Relaxed structures: P-4m2 AlInAs2(100) [zincblende (110)] on P-4m2 InGaAs2(100) [zincblende (110)]

1 cell of AlInAs2(100) on 1 of InGaAs2(100), with [010] along [010]; the film is strained by +0.5% and −0.3% in the plane and −0.1% along its normal. The learned potential PET-MAD placed the film on the substrate, for up to three pairs of terminations. DFT then relaxed up to 6 Å on each side of the interface, with the rest of the substrate held and the rest of the film rigid, and the same atoms of each slab alone.

The strained slab of P-4m2 AlInAs2(100) [zincblende (110)] alone (6 Al, 12 As and 6 In atoms), relaxed in r2SCAN+rVV10:
24
Lattice="4.1287 0 0 0 5.929 0 0 0 38.4" pbc="T T F"
As 2.036 4.416 7.578
Al 4.1 5.499 8.347
In 2.037 2.977 9.811
As 4.101 1.363 9.994
As 2.037 4.522 11.975
Al 4.101 5.897 12.043
As 4.101 1.333 14.084
In 2.035 2.948 14.082
As 2.039 4.558 16.15
Al 4.102 5.912 16.152
As 4.101 1.333 18.219
In 2.035 2.948 18.217
As 2.039 4.558 20.285
Al 4.102 5.912 20.287
As 4.101 1.333 22.355
In 2.035 2.948 22.352
As 2.039 4.558 24.42
Al 4.102 5.912 24.422
As 4.106 1.306 26.503
In 2.041 2.931 26.459
As 2.044 4.553 28.553
Al 4.109 5.908 28.622
In 2.039 2.507 30.138
As 4.106 1.12 30.798

The interface (6 Al, 24 As, 6 Ga and 12 In atoms), relaxed in r2SCAN+rVV10:
48
Lattice="4.1287 0 0 0 5.929 0 0 0 61.44" pbc="T T F"
As 4.125 1.472 6.735
Ga 2.061 2.571 7.503
In 0.001 0.029 8.969
As 2.063 4.346 9.164
As 0.002 1.565 11.14
Ga 2.066 2.944 11.206
In 0 0 13.241
As 2.064 4.327 13.241
As 0 1.602 15.306
Ga 2.064 2.965 15.306
In 0 0 17.37
As 2.064 4.327 17.37
As 0 1.602 19.434
Ga 2.064 2.965 19.434
In 0 0 21.498
As 2.064 4.327 21.498
As 0 1.602 23.563
Ga 2.064 2.965 23.563
In 0.002 0.001 25.624
As 2.066 4.332 25.623
As 0.004 1.598 27.688
Ga 2.067 2.964 27.684
In 0.004 5.919 29.743
As 2.068 4.315 29.753
As 0.001 1.593 31.81
Al 2.066 2.944 31.806
As 2.069 4.298 33.869
In 0.004 5.907 33.869
As 0.002 1.591 35.928
Al 2.066 2.942 35.93
As 2.068 4.294 37.992
In 0.003 5.91 37.99
As 0.006 1.591 40.058
Al 2.07 2.944 40.06
As 2.068 4.294 42.127
In 0.003 5.91 42.125
As 0.006 1.591 44.193
Al 2.07 2.944 44.195
As 2.068 4.294 46.262
In 0.003 5.91 46.26
As 0.006 1.591 48.328
Al 2.07 2.944 48.33
As 2.073 4.268 50.41
In 0.008 5.893 50.367
As 0.012 1.585 52.46
Al 2.077 2.941 52.529
In 0.007 5.469 54.046
As 2.073 4.082 54.705

The interface (6 Al, 24 As, 6 Ga and 12 In atoms), relaxed in r2SCAN+rVV10:
48
Lattice="4.1287 0 0 0 5.929 0 0 0 61.44" pbc="T T F"
As 4.125 1.472 6.619
Ga 2.061 2.571 7.388
In 0.001 0.029 8.854
As 2.063 4.346 9.049
As 0.002 1.565 11.025
Ga 2.066 2.944 11.09
In 0 0 13.126
As 2.064 4.327 13.126
As 0 1.602 15.19
Ga 2.064 2.965 15.19
In 0 0 17.255
As 2.064 4.327 17.255
As 0 1.602 19.319
Ga 2.064 2.965 19.319
In 0 0 21.383
As 2.064 4.327 21.383
As 0 1.602 23.448
Ga 2.064 2.965 23.448
In 0 0.016 25.531
As 2.064 4.344 25.487
Ga 2.066 2.973 27.527
As 0.001 1.612 27.605
As 2.066 4.358 29.544
In 0.002 0.006 29.676
In 2.067 2.96 31.764
As 0.003 1.38 31.91
As 2.066 4.57 33.841
Al 0.002 5.916 33.916
In 2.068 2.962 35.917
As 0.003 1.349 35.959
As 2.065 4.555 37.999
Al 0 5.909 38.001
As 4.128 1.33 40.069
In 2.062 2.945 40.066
As 2.065 4.555 42.134
Al 0 5.909 42.136
As 4.128 1.33 44.204
In 2.062 2.945 44.202
As 2.065 4.555 46.27
Al 0 5.909 46.271
As 4.128 1.33 48.339
In 2.062 2.945 48.337
As 2.066 4.525 50.435
Al 0.001 5.89 50.379
As 0.006 1.357 52.416
In 2.071 2.973 52.597
Al 4.127 5.509 54.071
As 2.065 4.425 54.821

The strained slab of P-4m2 AlInAs2(100) [zincblende (110)] alone (6 Al, 12 As and 6 In atoms), relaxed in r2SCAN+rVV10:
24
Lattice="4.1287 0 0 0 5.929 0 0 0 38.4" pbc="T T F"
As 4.125 1.12 7.603
In 2.061 2.507 8.259
As 2.066 4.552 9.841
Al 0.002 5.909 9.78
As 0.005 1.306 11.899
In 2.07 2.932 11.934
As 2.065 4.555 13.976
Al 0 5.909 13.978
As 4.128 1.33 16.045
In 2.062 2.945 16.043
As 2.065 4.555 18.111
Al 0 5.909 18.113
As 4.128 1.33 20.18
In 2.062 2.945 20.178
As 2.065 4.555 22.246
Al 0 5.909 22.248
As 4.128 1.33 24.316
In 2.062 2.945 24.314
As 2.066 4.525 26.412
Al 0.001 5.89 26.356
As 0.006 1.357 28.393
In 2.071 2.973 28.573
Al 4.127 5.509 30.048
As 2.065 4.425 30.797
